Relaxed crystal structures

KCrCl3 (Pnma), relaxed in r2SCAN+rVV10:
{"group": "Pnma", "cell": {"a": 6.914, "b": 9.801, "c": 6.882}, "sites": [["K", "4c", 0.032, 0.25, 0.9929], ["Cr", "4b", 0, 0, 0.5], ["Cl", "4c", 0.4983, 0.25, 0.0458], ["Cl", "8d", 0.2822, 0.0234, 0.7176]]}

NaCrCl3 (Pnma), relaxed in r2SCAN+rVV10:
{"group": "Pnma", "cell": {"a": 7.134, "b": 9.19, "c": 6.432}, "sites": [["Na", "4c", 0.0984, 0.25, 0.9644], ["Cr", "4b", 0, 0, 0.5], ["Cl", "4c", 0.4666, 0.25, 0.128], ["Cl", "8d", 0.3254, 0.0588, 0.6958]]}

NaCrCl3 (P21/c), relaxed in r2SCAN+rVV10:
{"group": "P2_1/c", "cell": {"a": 6.378, "b": 6.876, "c": 11.284, "beta": 121.81}, "sites": [["Na", "4e", 0.2038, 0.0915, 0.7393], ["Cr", "2a", 0, 0, 0], ["Cr", "2d", 0.5, 0, 0.5], ["Cl", "4e", 0.1279, 0.1939, 0.4445], ["Cl", "4e", 0.2411, 0.6797, 0.4332], ["Cl", "4e", 0.3878, 0.0337, 0.2628]]}

NaCrBr3 (P21/c), relaxed in r2SCAN+rVV10:
{"group": "P2_1/c", "cell": {"a": 6.759, "b": 7.361, "c": 11.918, "beta": 123.01}, "sites": [["Na", "4e", 0.2047, 0.0993, 0.7435], ["Cr", "2a", 0, 0, 0], ["Cr", "2d", 0.5, 0, 0.5], ["Br", "4e", 0.1291, 0.1865, 0.4426], ["Br", "4e", 0.2466, 0.6783, 0.4368], ["Br", "4e", 0.383, 0.0295, 0.2556]]}

LiCrCl3 (Cc), relaxed in r2SCAN+rVV10:
{"group": "Cc", "cell": {"a": 10.94, "b": 6.212, "c": 8.94, "beta": 139.57}, "sites": [["Li", "4a", 0.57, 0.0112, 0.855], ["Cr", "4a", -0.0455, 0.0007, -0.0778], ["Cl", "4a", 0.2833, 0.8026, 0.1691], ["Cl", "4a", 0.1075, 0.3222, 0.1428], ["Cl", "4a", 0.936, 0.8435, 0.1545]]}

LiCrCl3 (Cc), relaxed in r2SCAN+rVV10:
{"group": "Cc", "cell": {"a": 10.937, "b": 6.213, "c": 7.121, "beta": 125.49}, "sites": [["Li", "4a", 0, 0.2388, 0], ["Cr", "4a", 0.1827, 0.2507, 0.5674], ["Cl", "4a", 0.1008, 0.0524, 0.8142], ["Cl", "4a", 0.2504, 0.4279, 0.288], ["Cl", "4a", 0.4336, 0.0933, 0.7997]]}

NaCrCl3 (Cc), relaxed in r2SCAN+rVV10:
{"group": "Cc", "cell": {"a": 11.485, "b": 6.631, "c": 9.301, "beta": 141.54}, "sites": [["Na", "4a", 0.595, 0.0031, 0.892], ["Cr", "4a", 0.0025, -0.0016, 0.0003], ["Cl", "4a", 0.3154, 0.7883, 0.2539], ["Cl", "4a", 0.1776, 0.2925, 0.2282], ["Cl", "4a", 0.9856, 0.8838, 0.2336]]}

NaCrCl3 (Cc), relaxed in r2SCAN+U:
{"group": "Cc", "cell": {"a": 11.591, "b": 6.698, "c": 9.322, "beta": 140.83}, "sites": [["Na", "4a", 0.595, 0.0034, 0.892], ["Cr", "4a", -0.0003, -0.002, -0.0049], ["Cl", "4a", 0.3174, 0.7853, 0.2517], ["Cl", "4a", 0.1672, 0.2913, 0.2163], ["Cl", "4a", 0.9807, 0.8815, 0.2265]]}

NaCrF3 (P-1), relaxed in r2SCAN+rVV10:
{"group": "P-1", "cell": {"a": 5.462, "b": 5.647, "c": 8.125, "alpha": 89.66, "beta": 87.33, "gamma": 84.51}, "sites": [["Na", "2i", 0.9682, 0.0633, 0.238], ["Na", "2i", 0.5043, 0.5523, 0.2684], ["Cr", "1d", 0.5, 0, 0], ["Cr", "1c", 0, 0.5, 0], ["Cr", "1f", 0.5, 0, 0.5], ["Cr", "1g", 0, 0.5, 0.5], ["F", "2i", 0.719, 0.3307, 0.0778], ["F", "2i", 0.6768, 0.2772, 0.4442], ["F", "2i", 0.8174, 0.8158, 0.0508], ["F", "2i", 0.7944, 0.7878, 0.4144], ["F", "2i", 0.1296, 0.4241, 0.2765], ["F", "2i", 0.371, 0.9333, 0.2237]]}
